Relaxed point defects in Sc6TeO12 (R-3)

Each is one defect in a periodic cell, named by the atoms that it adds and removes. Nearby atoms may have rearranged, and its site needn't be the most stable one. Unless it was free, the lattice is the bulk crystal's, which may come from another functional.

O in place of one Te atom (O73Sc36Te5, charge -2), loosely relaxed in r2SCAN:
114
Lattice="0 -10.6845 -2.9118 -9.2531 -5.3423 2.9118 -9.2531 0 -8.7354" pbc="T T T"
O -9.287 -10.786 -11.076
O -10.52 -10.493 -10.518
O -12.669 -11.738 -9.371
O -8.463 -7.13 -9.338
Sc -14.709 -11.414 -9.03
Sc -10.541 -7.043 -8.995
Sc -10.178 -3.337 -9.02
Te -13.826 -8.072 -8.76
Sc -7.894 -8.948 -8.506
Sc -11.364 -10.422 -8.417
O -16.561 -10.873 -8.213
O -7.405 -10.906 -8.169
O -9.997 -8.926 -8.184
O -10.425 -12.266 -8.111
O -12.074 -2.964 -8.131
O -17.32 -14.821 -7.72
O -13.198 -9.544 -7.7
O -15.424 -8 -7.748
O -6.221 -7.747 -7.682
O -12.877 -6.787 -7.692
O -8.79 -1.3 -7.634
O -12.318 -13.608 -6.863
O -14.484 -11.884 -6.894
O -10.259 -6.574 -6.877
O -16.567 -5.844 -6.864
O -7.682 -5.539 -6.889
O -14.964 -14.643 -6.794
O -9.844 -3.757 -6.828
O -6.681 -2.456 -6.465
O -17.425 -9.08 -6.361
O -8.108 -9.123 -6.362
O -8.519 -12.432 -6.328
O -11.113 -10.46 -6.327
O -13.145 -4.453 -6.341
Sc -16.374 -10.927 -6.13
Sc -15.322 -4.479 -6.062
Sc -5.99 -4.36 -6.135
Sc -11.786 -2.954 -6.063
Sc -10.623 -12.423 -5.987
Sc -7.119 -10.968 -6.046
Sc -10.061 -8.641 -6.047
Te -13.9 -13.357 -5.826
Sc -16.098 -7.569 -5.769
Te -9.262 -5.312 -5.835
Sc -13.047 -9.966 -5.59
Sc -3.786 -9.991 -5.601
Sc -6.764 -7.737 -5.57
Sc -12.575 -6.284 -5.567
Sc -8.47 -2.017 -5.5
O -15.004 -9.576 -5.317
O -5.736 -9.559 -5.286
O -11.948 -8.198 -5.256
O -5.429 -6.231 -5.306
O -14.596 -6.306 -5.213
O -13.284 -14.852 -4.787
O -12.856 -12.066 -4.832
O -8.66 -6.838 -4.82
O -10.863 -5.103 -4.794
O -8.262 -4.076 -4.765
O -7.641 -10.844 -3.98
O -9.842 -9.146 -3.952
O -5.638 -3.953 -3.998
O -5.316 -1.222 -4.012
O -10.232 -11.955 -3.9
O -3.741 -9.784 -3.451
O -13.127 -9.72 -3.466
O -6.5 -7.809 -3.459
O -3.513 -6.423 -3.503
O -12.762 -6.477 -3.409
Sc -5.853 -9.757 -3.158
Sc -2.42 -8.222 -3.207
Sc -14.765 -6.056 -3.158
Sc -11.712 -8.28 -3.106
Sc -5.475 -5.993 -3.144
Sc -10.103 -14.035 -3.006
Te -9.229 -10.64 -2.924
Te -4.693 -2.681 -2.938
Sc -3.154 -11.711 -2.834
Sc -6.76 -13.075 -2.704
Sc -12.594 -11.594 -2.704
Sc -8.407 -7.318 -2.66
Sc -2.191 -5.026 -2.694
Sc -11.401 -5.088 -2.642
Sc -8.007 -3.643 -2.629
O -12.068 -13.527 -2.43
O -5.387 -11.637 -2.411
O -10.366 -6.874 -2.376
O -7.351 -5.543 -2.371
O -10.066 -3.598 -2.356
O -1.149 -6.774 -2.334
O -8.519 -12.057 -1.894
O -10.86 -10.405 -1.916
O -8.243 -9.354 -1.9
O -4.099 -4.178 -1.892
O -6.315 -2.459 -1.927
O -3.854 -1.34 -1.905
O -5.511 -9.34 -1.103
O -9.875 -14.107 -1.004
O -2.943 -8.294 -1.036
O -12.281 -8.235 -0.974
O -5.196 -6.537 -1.005
O -1.402 -1.518 -1.017
O -6.55 -13.183 -0.555
O -1.969 -5.139 -0.556
O -8.479 -7.089 -0.523
O -11.155 -5.146 -0.502
O -8.157 -3.815 -0.509
Sc -10.535 -7.068 -0.109
Sc -7.113 -5.619 -0.124
Sc -8.545 -12.849 0.094
Sc -7.947 -9 0.209
Sc -3.844 -4.723 0.256
O -9.998 -9.006 0.492
O -5.758 -4.172 0.509

O in place of one Te atom (O73Sc36Te5, charge -4), loosely relaxed in r2SCAN:
114
Lattice="0 -10.6845 -2.9118 -9.2531 -5.3423 2.9118 -9.2531 0 -8.7354" pbc="T T T"
O -12.747 -11.766 -9.326
O -8.513 -7.045 -9.252
Sc -14.755 -11.4 -9.027
Sc -10.549 -7.034 -8.963
Sc -9.999 -3.224 -8.78
Sc -7.907 -8.949 -8.7
Te -13.866 -8.065 -8.75
Sc -11.379 -10.409 -8.532
O -10.379 -12.232 -8.222
O -16.585 -10.905 -8.235
O -7.349 -10.881 -8.207
O -10.007 -8.968 -8.244
O -12.044 -2.88 -8.161
O -17.202 -14.592 -7.738
O -13.205 -9.531 -7.703
O -15.467 -8.031 -7.745
O -6.212 -7.739 -7.737
O -12.938 -6.769 -7.671
O -8.639 -2.091 -7.633
O -12.243 -13.572 -6.852
O -14.448 -11.868 -6.899
O -16.602 -5.867 -6.857
O -14.788 -14.662 -6.806
O -10.248 -6.701 -6.822
O -7.689 -5.581 -6.844
O -10.11 -4.029 -6.811
O -11.143 -10.493 -6.386
O -17.398 -9.243 -6.432
O -8.131 -9.109 -6.378
O -8.477 -12.415 -6.34
O -13.119 -4.444 -6.325
O -6.42 -2.459 -6.26
Sc -10.53 -12.412 -6.074
Sc -16.357 -10.972 -6.112
Sc -7.136 -10.908 -6.098
Sc -10.084 -8.714 -6.094
Sc -5.957 -4.386 -6.093
Sc -11.813 -2.934 -6.063
Sc -15.464 -4.466 -5.965
Te -13.852 -13.345 -5.828
Te -9.291 -5.391 -5.795
Sc -16.148 -7.622 -5.673
Sc -8.377 -1.997 -5.681
Sc -13.06 -9.997 -5.599
Sc -3.814 -10.01 -5.616
Sc -6.789 -7.711 -5.623
Sc -12.625 -6.298 -5.561
O -15.013 -9.589 -5.269
O -5.759 -9.513 -5.338
O -11.987 -8.229 -5.27
O -5.405 -6.248 -5.276
O -14.63 -6.293 -5.18
O -13.228 -14.837 -4.783
O -12.868 -12.054 -4.806
O -8.623 -6.855 -4.76
O -8.303 -4.058 -4.826
O -10.848 -5.258 -4.693
O -7.66 -10.774 -4.028
O -9.888 -9.168 -3.966
O -10.23 -11.943 -3.915
O -5.64 -3.94 -3.942
O -5.198 -1.128 -3.903
O -13.097 -9.755 -3.451
O -3.874 -9.743 -3.529
O -6.51 -7.79 -3.462
O -3.486 -6.415 -3.465
O -12.729 -6.492 -3.392
Sc -5.911 -9.715 -3.186
Sc -2.383 -8.294 -3.18
Sc -11.719 -8.298 -3.138
Sc -14.684 -6.022 -3.107
Sc -5.451 -6 -3.123
Sc -10.103 -13.993 -3.048
Te -9.221 -10.632 -2.928
Te -4.635 -2.68 -2.911
O -0.632 -10.884 -2.801
Sc -6.74 -13.101 -2.698
Sc -12.565 -11.608 -2.656
Sc -3.312 -11.62 -2.727
Sc -7.952 -3.617 -2.668
Sc -8.387 -7.296 -2.64
Sc -11.377 -5.075 -2.646
Sc -2.145 -5.033 -2.595
O -5.397 -11.604 -2.453
O -12.087 -13.545 -2.445
O -7.354 -5.531 -2.385
O -10.021 -3.599 -2.398
O -10.372 -6.905 -2.308
O -1.141 -6.789 -2.298
O -1.727 -10.248 -2.083
O -8.444 -12.016 -1.923
O -10.813 -10.423 -1.865
O -8.262 -9.328 -1.892
O -4.068 -4.188 -1.87
O -6.239 -2.428 -1.894
O -3.596 -1.426 -1.903
O -9.867 -13.971 -1.103
O -5.516 -9.347 -1.116
O -12.282 -8.267 -1.022
O -2.99 -8.253 -1.018
O -5.261 -6.559 -1.012
O -1.265 -1.193 -0.763
O -6.483 -13.146 -0.623
O -8.504 -7.083 -0.512
O -11.137 -5.126 -0.501
O -1.945 -5.136 -0.492
O -8.141 -3.792 -0.538
Sc -10.573 -7.04 -0.194
Sc -7.117 -5.621 -0.076
Sc -8.496 -12.86 0.126
Sc -7.992 -9.007 0.257
Sc -3.8 -4.672 0.305
O -5.75 -4.194 0.514
O -10.088 -8.834 0.652

O in place of one Te atom (O73Sc36Te5, charge -8), loosely relaxed in r2SCAN:
114
Lattice="0 -10.6845 -2.9118 -9.2531 -5.3423 2.9118 -9.2531 0 -8.7354" pbc="T T T"
O -10.433 -11 -10.359
O -8.537 -7.013 -9.253
O -12.75 -11.875 -9.218
Sc -14.695 -11.418 -9.092
Sc -10.582 -6.989 -9.026
Sc -10.008 -3.195 -8.901
Sc -8 -8.927 -8.694
Sc -11.304 -10.559 -8.523
O -7.459 -10.856 -8.287
O -16.537 -10.957 -8.236
O -10.073 -8.922 -8.238
O -12.058 -2.884 -8.151
O -10.353 -12.387 -8.118
O -13.09 -9.458 -7.761
O -6.228 -7.751 -7.784
O -17.139 -14.549 -7.735
O -15.416 -8.104 -7.678
O -8.624 -2.056 -7.66
O -12.99 -6.705 -7.629
O -14.435 -11.841 -6.905
O -10.267 -6.697 -6.851
O -16.556 -5.866 -6.856
O -10.113 -4.053 -6.901
O -14.698 -14.681 -6.816
O -12.232 -13.538 -6.848
O -7.688 -5.593 -6.825
O -8.425 -12.416 -6.354
O -17.339 -9.25 -6.413
O -8.153 -9.068 -6.418
O -11.101 -10.516 -6.34
O -13.158 -4.445 -6.32
O -6.405 -2.476 -6.161
Sc -10.47 -12.462 -6.052
Sc -16.335 -10.977 -6.113
Sc -7.125 -10.858 -6.135
Sc -10.113 -8.707 -6.114
Sc -11.796 -2.982 -6.063
Sc -15.418 -4.458 -5.982
Sc -5.953 -4.427 -6.038
Te -13.832 -13.314 -5.838
Te -9.332 -5.379 -5.826
Sc -3.868 -10.053 -5.674
Sc -16.152 -7.618 -5.683
Sc -8.395 -2 -5.709
Sc -13.041 -9.964 -5.603
Sc -6.81 -7.682 -5.623
Sc -12.665 -6.292 -5.534
O -5.363 -6.327 -5.368
O -14.984 -9.602 -5.252
O -5.784 -9.406 -5.296
O -11.982 -8.212 -5.264
O -14.642 -6.311 -5.153
O -13.105 -14.696 -4.766
O -12.886 -11.985 -4.817
O -8.661 -6.836 -4.773
O -10.923 -5.225 -4.754
O -8.454 -4.024 -4.847
O -10.14 -12 -3.969
O -7.618 -10.774 -4.038
O -9.871 -9.195 -3.96
O -6.041 -4.249 -3.942
O -5.29 -0.67 -3.931
O -3.836 -9.722 -3.601
O -6.532 -7.778 -3.458
O -3.511 -6.384 -3.524
O -13.091 -9.716 -3.396
O -12.756 -6.509 -3.317
Sc -5.835 -9.712 -3.201
Sc -2.388 -8.234 -3.231
Sc -14.736 -5.999 -3.06
Sc -5.495 -5.995 -3.108
Sc -10.091 -14.066 -3.042
Te -9.187 -10.685 -2.953
Sc -11.665 -8.283 -3.048
Te -4.638 -2.664 -3.013
Sc -6.678 -13.078 -2.759
Sc -2.962 -11.573 -2.805
Sc -12.562 -11.629 -2.689
Sc -2.159 -4.97 -2.687
Sc -7.856 -3.654 -2.738
Sc -8.39 -7.325 -2.622
Sc -11.354 -5.075 -2.638
O -12.029 -13.531 -2.472
O -5.353 -11.572 -2.45
O -10.316 -6.838 -2.412
O -1.108 -6.773 -2.363
O -9.983 -3.636 -2.407
O -7.441 -5.588 -2.295
O -8.414 -12.074 -1.949
O -10.774 -10.586 -1.918
O -8.246 -9.382 -1.905
O -4.092 -4.228 -1.908
O -6.281 -2.432 -1.93
O -3.725 -1.353 -1.922
O -2.13 -9.884 -1.768
O -9.855 -14.098 -1.07
O -5.497 -9.312 -1.11
O -3.121 -7.828 -1.137
O -1.306 -1.479 -1.061
O -11.869 -8.432 -0.972
O -5.397 -6.53 -0.955
O -6.453 -13.156 -0.652
O -8.443 -7.152 -0.494
O -11.137 -5.171 -0.521
O -1.954 -5.099 -0.541
O -8.124 -3.781 -0.53
Sc -10.504 -7.128 -0.104
Sc -7.159 -5.588 -0.094
Te -4.612 -8.005 -0.01
Sc -8.479 -12.869 0.097
Sc -7.911 -9.065 0.232
Sc -3.805 -4.635 0.256
O -5.745 -4.177 0.49
O -9.893 -9.038 0.585

O in place of one Te atom (O73Sc36Te5, charge +3, atomic moments summing to 2.5 μB), loosely relaxed in r2SCAN:
114
Lattice="0 -10.6845 -2.9118 -9.2531 -5.3423 2.9118 -9.2531 0 -8.7354" pbc="T T T"
O -12.703 -11.851 -9.284
O -8.459 -7.193 -9.332
Sc -10.126 -3.444 -9.007
Sc -14.672 -11.348 -8.947
Sc -10.561 -7.129 -8.922
Sc -11.393 -10.415 -8.489
Sc -7.91 -9.002 -8.424
O -10.349 -12.204 -8.184
O -16.57 -10.88 -8.162
O -10.007 -8.953 -8.167
O -12.163 -3.034 -8.164
O -7.305 -10.901 -8.144
O -17.202 -15.056 -7.809
O -8.715 -1.318 -7.815
O -13.306 -9.558 -7.738
O -6.228 -7.765 -7.7
O -15.493 -7.731 -7.728
O -12.841 -6.794 -7.731
O -14.883 -14.612 -6.851
O -10.283 -6.57 -6.866
O -7.661 -5.58 -6.869
O -9.804 -3.756 -6.872
O -12.266 -13.605 -6.846
O -14.449 -11.841 -6.833
O -16.864 -5.775 -6.669
O -13.044 -4.385 -6.499
O -8.478 -12.437 -6.357
O -11.156 -10.472 -6.363
O -8.12 -9.14 -6.361
O -6.555 -2.43 -6.429
O -17.399 -9.116 -6.349
Sc -5.953 -4.375 -6.066
Sc -10.574 -12.388 -6.021
Sc -16.35 -10.984 -6.046
Sc -7.09 -10.97 -6.018
Sc -10.079 -8.682 -6.033
Sc -15.147 -4.385 -6.04
Sc -11.661 -2.955 -5.955
Te -13.877 -13.354 -5.811
Te -9.243 -5.308 -5.835
O -17.868 -5.441 -5.664
Sc -13.054 -10.031 -5.602
Sc -3.828 -10.023 -5.607
Sc -15.973 -7.748 -5.627
Sc -6.776 -7.725 -5.587
Sc -12.491 -6.313 -5.623
Sc -8.389 -1.974 -5.527
O -15.015 -9.565 -5.301
O -5.777 -9.557 -5.27
O -11.975 -8.22 -5.289
O -14.561 -6.246 -5.311
O -5.417 -6.243 -5.287
O -13.286 -14.88 -4.81
O -12.834 -12.101 -4.805
O -8.69 -6.832 -4.811
O -10.862 -5.028 -4.836
O -8.226 -4.057 -4.801
O -5.666 -3.923 -3.953
O -10.257 -11.964 -3.915
O -7.661 -10.939 -3.927
O -9.843 -9.156 -3.944
O -5.183 -1.149 -3.919
O -13.123 -9.763 -3.476
O -3.916 -9.758 -3.47
O -6.548 -7.794 -3.462
O -12.724 -6.469 -3.475
O -3.512 -6.457 -3.478
Sc -10.134 -14.036 -3.177
Sc -2.557 -8.282 -3.164
Sc -14.678 -6.003 -3.157
Sc -5.478 -6.011 -3.168
Sc -5.986 -9.733 -3.129
Sc -11.742 -8.301 -3.149
Te -9.262 -10.661 -2.925
Te -4.65 -2.683 -2.919
Sc -2.218 -4.967 -2.805
Sc -6.756 -13.094 -2.669
Sc -12.59 -11.646 -2.709
Sc -3.319 -11.585 -2.658
Sc -8.448 -7.345 -2.705
Sc -11.403 -5.07 -2.686
Sc -7.954 -3.618 -2.674
O -12.021 -13.586 -2.376
O -10.402 -6.894 -2.353
O -1.113 -6.801 -2.388
O -10.037 -3.588 -2.359
O -5.414 -11.598 -2.34
O -7.361 -5.548 -2.35
O -10.879 -10.429 -1.926
O -1.822 -10.117 -1.931
O -8.247 -9.407 -1.89
O -4.076 -4.207 -1.914
O -6.239 -2.434 -1.874
O -3.625 -1.431 -1.858
O -8.616 -12.14 -1.849
O -5.667 -9.272 -1.023
O -12.27 -8.308 -0.994
O -3.021 -8.267 -1.041
O -5.179 -6.482 -1.021
O -9.722 -13.883 -0.939
O -1.509 -1.475 -0.906
O -1.916 -5.222 -0.654
O -6.496 -13.152 -0.523
O -8.511 -7.088 -0.525
O -11.154 -5.146 -0.516
O -8.156 -3.802 -0.507
Sc -7.154 -5.629 -0.288
Sc -10.579 -7.077 -0.238
Te -4.641 -8.037 -0.008
Sc -3.911 -4.852 0.096
Sc -8.341 -12.672 0.239
Sc -7.937 -8.968 0.225
O -10.012 -8.956 0.529
O -5.817 -4.29 0.579

O in place of one Te atom (O73Sc36Te5, charge +1, atomic moments summing to 2.5 μB), loosely relaxed in r2SCAN:
114
Lattice="0 -10.6845 -2.9118 -9.2531 -5.3423 2.9118 -9.2531 0 -8.7354" pbc="T T T"
O -8.433 -7.221 -9.359
O -12.741 -11.792 -9.272
Sc -14.719 -11.363 -8.964
Sc -10.548 -7.07 -8.987
Sc -10.152 -3.337 -8.988
Sc -11.414 -10.386 -8.476
Sc -7.921 -9.007 -8.423
O -10.377 -12.195 -8.195
O -16.621 -10.89 -8.192
O -7.338 -10.918 -8.154
O -10.013 -8.927 -8.167
O -12.029 -2.896 -8.153
O -17.226 -15.068 -7.806
O -8.714 -1.355 -7.806
O -13.294 -9.508 -7.694
O -6.233 -7.777 -7.691
O -15.504 -7.737 -7.729
O -12.882 -6.744 -7.717
O -12.284 -13.588 -6.852
O -14.487 -11.857 -6.851
O -10.268 -6.567 -6.879
O -7.661 -5.582 -6.878
O -14.907 -14.629 -6.821
O -9.78 -3.731 -6.845
O -16.87 -5.804 -6.667
O -8.485 -12.449 -6.366
O -11.154 -10.462 -6.354
O -8.122 -9.153 -6.356
O -17.404 -9.127 -6.356
O -13.098 -4.425 -6.352
O -6.585 -2.47 -6.41
Sc -16.375 -10.991 -6.077
Sc -5.959 -4.398 -6.06
Sc -10.59 -12.392 -6.049
Sc -7.088 -10.99 -6.022
Sc -10.083 -8.66 -6.045
Sc -15.142 -4.405 -6.015
Sc -11.729 -2.937 -6.049
Te -13.883 -13.351 -5.812
Te -9.247 -5.314 -5.843
O -17.874 -5.472 -5.661
Sc -13.047 -10.008 -5.587
Sc -3.791 -9.998 -5.595
Sc -15.987 -7.781 -5.619
Sc -6.774 -7.742 -5.586
Sc -12.544 -6.293 -5.6
Sc -8.428 -2.004 -5.531
O -15.018 -9.59 -5.295
O -5.761 -9.571 -5.287
O -11.97 -8.215 -5.276
O -14.617 -6.292 -5.269
O -5.41 -6.264 -5.288
O -13.278 -14.859 -4.795
O -12.859 -12.081 -4.805
O -8.678 -6.844 -4.823
O -10.853 -5.056 -4.829
O -8.215 -4.082 -4.794
O -10.264 -11.948 -3.947
O -7.659 -10.922 -3.935
O -9.837 -9.15 -3.936
O -5.637 -3.948 -3.942
O -5.215 -1.179 -3.939
O -13.125 -9.755 -3.463
O -3.89 -9.737 -3.479
O -6.546 -7.815 -3.469
O -12.745 -6.462 -3.46
O -3.497 -6.459 -3.473
Sc -10.101 -14.026 -3.187
Sc -2.438 -8.297 -3.158
Sc -5.456 -6.033 -3.165
Sc -5.94 -9.74 -3.138
Sc -11.741 -8.293 -3.146
Sc -14.713 -6.037 -3.149
Te -9.264 -10.67 -2.923
Te -4.628 -2.688 -2.915
Sc -6.765 -13.111 -2.664
Sc -12.57 -11.63 -2.685
Sc -3.282 -11.59 -2.673
Sc -8.446 -7.36 -2.713
Sc -11.406 -5.053 -2.699
Sc -2.163 -5.054 -2.69
Sc -7.941 -3.63 -2.685
O -11.978 -13.561 -2.382
O -5.414 -11.616 -2.358
O -10.394 -6.879 -2.387
O -7.356 -5.564 -2.375
O -10.026 -3.587 -2.391
O -1.132 -6.827 -2.345
O -8.658 -12.19 -1.894
O -10.866 -10.437 -1.901
O -1.827 -10.115 -1.907
O -8.259 -9.413 -1.878
O -4.042 -4.176 -1.867
O -6.229 -2.429 -1.88
O -3.61 -1.403 -1.887
O -5.219 -6.518 -1.055
O -9.701 -14.128 -1.037
O -5.633 -9.288 -1.023
O -12.274 -8.269 -1.025
O -3.013 -8.261 -1.023
O -1.422 -1.328 -1.009
O -11.146 -5.128 -0.556
O -8.126 -3.815 -0.562
O -6.527 -13.17 -0.529
O -8.508 -7.083 -0.54
O -1.915 -5.132 -0.532
Sc -10.589 -7.065 -0.263
Sc -7.121 -5.641 -0.311
Te -4.637 -8.013 -0.002
Sc -8.441 -12.728 0.185
Sc -7.964 -8.969 0.237
Sc -3.811 -4.675 0.239
O -10.035 -8.926 0.542
O -5.807 -4.293 0.595

O in place of one Te atom (O73Sc36Te5, charge -1, atomic moments summing to 0.8 μB), loosely relaxed in r2SCAN:
114
Lattice="0 -10.6845 -2.9118 -9.2531 -5.3423 2.9118 -9.2531 0 -8.7354" pbc="T T T"
O -9.361 -10.905 -11.052
O -10.546 -10.57 -10.518
O -12.686 -11.736 -9.355
O -8.483 -7.119 -9.328
Sc -14.711 -11.391 -9.014
Sc -10.559 -7.037 -8.99
Sc -10.172 -3.323 -9.024
Sc -7.916 -8.948 -8.52
Sc -11.392 -10.416 -8.409
O -16.561 -10.866 -8.203
O -7.415 -10.906 -8.195
O -10.009 -8.934 -8.201
O -10.428 -12.252 -8.103
O -12.073 -2.957 -8.119
O -17.158 -14.738 -7.778
O -13.261 -9.508 -7.685
O -15.442 -7.785 -7.741
O -6.232 -7.748 -7.715
O -12.837 -6.768 -7.72
O -8.86 -1.385 -7.634
O -14.473 -11.876 -6.885
O -10.258 -6.574 -6.872
O -16.633 -5.941 -6.856
O -7.674 -5.543 -6.878
O -14.909 -14.645 -6.817
O -12.3 -13.609 -6.849
O -9.833 -3.759 -6.82
O -17.411 -9.092 -6.366
O -8.113 -9.12 -6.382
O -6.672 -2.468 -6.445
O -8.519 -12.43 -6.324
O -11.136 -10.449 -6.332
O -13.142 -4.445 -6.332
Sc -16.378 -10.962 -6.125
Sc -7.121 -10.959 -6.058
Sc -15.26 -4.448 -6.051
Sc -5.972 -4.381 -6.099
Sc -11.773 -2.946 -6.051
Sc -10.63 -12.419 -5.976
Sc -10.061 -8.634 -6.048
Te -13.884 -13.353 -5.821
Te -9.259 -5.311 -5.828
Sc -16.054 -7.71 -5.651
Sc -13.045 -9.963 -5.582
Sc -3.793 -9.982 -5.592
Sc -6.765 -7.734 -5.591
Sc -12.564 -6.281 -5.566
Sc -8.482 -2.029 -5.482
O -15.013 -9.551 -5.32
O -5.748 -9.556 -5.285
O -11.95 -8.196 -5.257
O -5.412 -6.247 -5.322
O -14.614 -6.311 -5.243
O -13.295 -14.854 -4.781
O -12.847 -12.062 -4.831
O -8.664 -6.846 -4.827
O -10.862 -5.1 -4.795
O -8.252 -4.083 -4.755
O -7.652 -10.847 -3.993
O -5.613 -3.965 -4.003
O -5.332 -1.234 -4.016
O -10.263 -11.941 -3.888
O -9.828 -9.132 -3.945
O -13.123 -9.723 -3.469
O -6.511 -7.804 -3.475
O -3.495 -6.409 -3.515
O -3.761 -9.774 -3.434
O -12.768 -6.468 -3.421
Sc -5.88 -9.745 -3.154
Sc -2.42 -8.223 -3.204
Sc -14.762 -6.044 -3.159
Sc -5.456 -6.005 -3.178
Sc -11.716 -8.272 -3.103
Sc -10.093 -14.041 -2.98
Te -9.228 -10.642 -2.924
Te -4.693 -2.68 -2.934
Sc -3.2 -11.715 -2.83
Sc -6.748 -13.09 -2.699
Sc -12.555 -11.596 -2.711
Sc -8.429 -7.339 -2.688
Sc -2.176 -5.018 -2.696
Sc -11.404 -5.073 -2.64
Sc -8.019 -3.641 -2.631
O -12.053 -13.531 -2.418
O -5.397 -11.62 -2.402
O -10.375 -6.868 -2.376
O -7.337 -5.547 -2.374
O -1.15 -6.778 -2.33
O -10.062 -3.589 -2.345
O -8.524 -12.086 -1.916
O -10.847 -10.387 -1.913
O -8.218 -9.37 -1.911
O -4.085 -4.162 -1.883
O -6.313 -2.485 -1.92
O -3.887 -1.325 -1.897
O -5.165 -6.519 -1.052
O -9.859 -14.129 -0.973
O -5.59 -9.29 -1.046
O -2.953 -8.325 -1.033
O -12.282 -8.22 -0.971
O -1.432 -1.519 -1.031
O -6.512 -13.166 -0.571
O -1.958 -5.122 -0.558
O -8.474 -7.09 -0.548
O -11.16 -5.142 -0.498
O -8.145 -3.839 -0.503
Sc -7.089 -5.64 -0.259
Sc -10.538 -7.068 -0.118
Te -4.572 -8.032 -0.033
Sc -8.535 -12.839 0.095
Sc -7.931 -8.982 0.211
Sc -3.829 -4.704 0.244
O -9.973 -9.001 0.486
O -5.778 -4.24 0.548

O in place of one Te atom (O73Sc36Te5, charge -3, atomic moments summing to 0.9 μB), loosely relaxed in r2SCAN:
114
Lattice="0 -10.6845 -2.9118 -9.2531 -5.3423 2.9118 -9.2531 0 -8.7354" pbc="T T T"
O -9.401 -10.912 -11.06
O -10.677 -10.656 -10.538
O -12.716 -11.77 -9.325
O -8.505 -7.058 -9.271
Sc -14.713 -11.411 -9.034
Sc -10.556 -7.024 -8.975
Sc -10.159 -3.287 -9.003
Te -13.833 -8.062 -8.759
Sc -7.912 -8.935 -8.591
Sc -11.378 -10.432 -8.452
O -16.569 -10.889 -8.209
O -7.42 -10.904 -8.212
O -10.012 -8.934 -8.213
O -10.423 -12.262 -8.119
O -12.068 -2.948 -8.112
O -17.169 -14.631 -7.706
O -13.208 -9.534 -7.701
O -15.428 -7.974 -7.739
O -6.213 -7.774 -7.705
O -12.869 -6.782 -7.693
O -8.945 -1.507 -7.706
O -14.487 -11.901 -6.894
O -10.261 -6.592 -6.855
O -7.67 -5.552 -6.868
O -14.816 -14.691 -6.785
O -12.271 -13.597 -6.836
O -16.596 -5.826 -6.845
O -9.86 -3.8 -6.813
O -6.681 -2.467 -6.473
O -17.414 -9.095 -6.371
O -8.116 -9.123 -6.368
O -8.511 -12.429 -6.347
O -11.118 -10.46 -6.341
O -13.137 -4.454 -6.329
Sc -16.375 -10.923 -6.12
Sc -7.13 -10.947 -6.083
Sc -10.064 -8.657 -6.07
Sc -5.982 -4.363 -6.134
Sc -10.602 -12.417 -5.996
Sc -15.373 -4.444 -6.009
Sc -11.794 -2.95 -6.049
Te -13.866 -13.354 -5.818
Sc -16.148 -7.545 -5.764
Te -9.26 -5.328 -5.82
Sc -13.044 -9.962 -5.59
Sc -3.771 -9.975 -5.587
Sc -6.767 -7.734 -5.597
Sc -12.586 -6.279 -5.558
Sc -8.479 -2.022 -5.545
O -14.997 -9.587 -5.307
O -5.736 -9.552 -5.303
O -11.949 -8.197 -5.255
O -5.415 -6.238 -5.312
O -14.607 -6.318 -5.224
O -12.857 -12.043 -4.817
O -8.643 -6.842 -4.804
O -10.855 -5.127 -4.769
O -8.262 -4.075 -4.764
O -13.227 -14.813 -4.74
O -7.643 -10.849 -3.999
O -9.844 -9.151 -3.962
O -5.613 -3.961 -4.003
O -5.341 -1.235 -4.031
O -10.243 -11.945 -3.906
O -3.758 -9.759 -3.451
O -13.117 -9.713 -3.458
O -6.491 -7.803 -3.47
O -3.502 -6.408 -3.493
O -12.76 -6.472 -3.4
Sc -5.855 -9.754 -3.171
Sc -2.409 -8.224 -3.191
Sc -14.768 -6.072 -3.17
Sc -11.704 -8.272 -3.111
Sc -5.465 -5.993 -3.145
Sc -10.082 -14.026 -2.976
Te -9.224 -10.641 -2.932
Te -4.695 -2.671 -2.936
Sc -3.159 -11.701 -2.831
Sc -6.747 -13.071 -2.709
Sc -12.575 -11.585 -2.694
Sc -8.388 -7.315 -2.662
Sc -2.17 -5.023 -2.671
Sc -11.394 -5.073 -2.63
Sc -8.004 -3.639 -2.632
O -12.048 -13.513 -2.413
O -5.385 -11.616 -2.426
O -10.352 -6.872 -2.381
O -7.342 -5.539 -2.375
O -10.049 -3.593 -2.351
O -1.147 -6.775 -2.318
O -8.539 -12.079 -1.915
O -10.849 -10.392 -1.913
O -8.225 -9.363 -1.913
O -4.083 -4.159 -1.886
O -6.319 -2.484 -1.93
O -3.91 -1.307 -1.903
O -5.535 -9.326 -1.096
O -1.471 -1.546 -1.084
O -9.88 -14.118 -0.985
O -2.957 -8.288 -1.035
O -12.28 -8.209 -0.974
O -5.196 -6.528 -1.005
O -6.517 -13.146 -0.604
O -8.457 -7.098 -0.532
O -11.137 -5.143 -0.492
O -1.963 -5.114 -0.54
O -8.148 -3.821 -0.504
Sc -10.519 -7.078 -0.14
Sc -7.106 -5.618 -0.103
Sc -8.515 -12.855 0.128
Sc -7.93 -9.011 0.205
Sc -3.837 -4.703 0.278
O -9.97 -9.011 0.482
O -5.756 -4.176 0.518
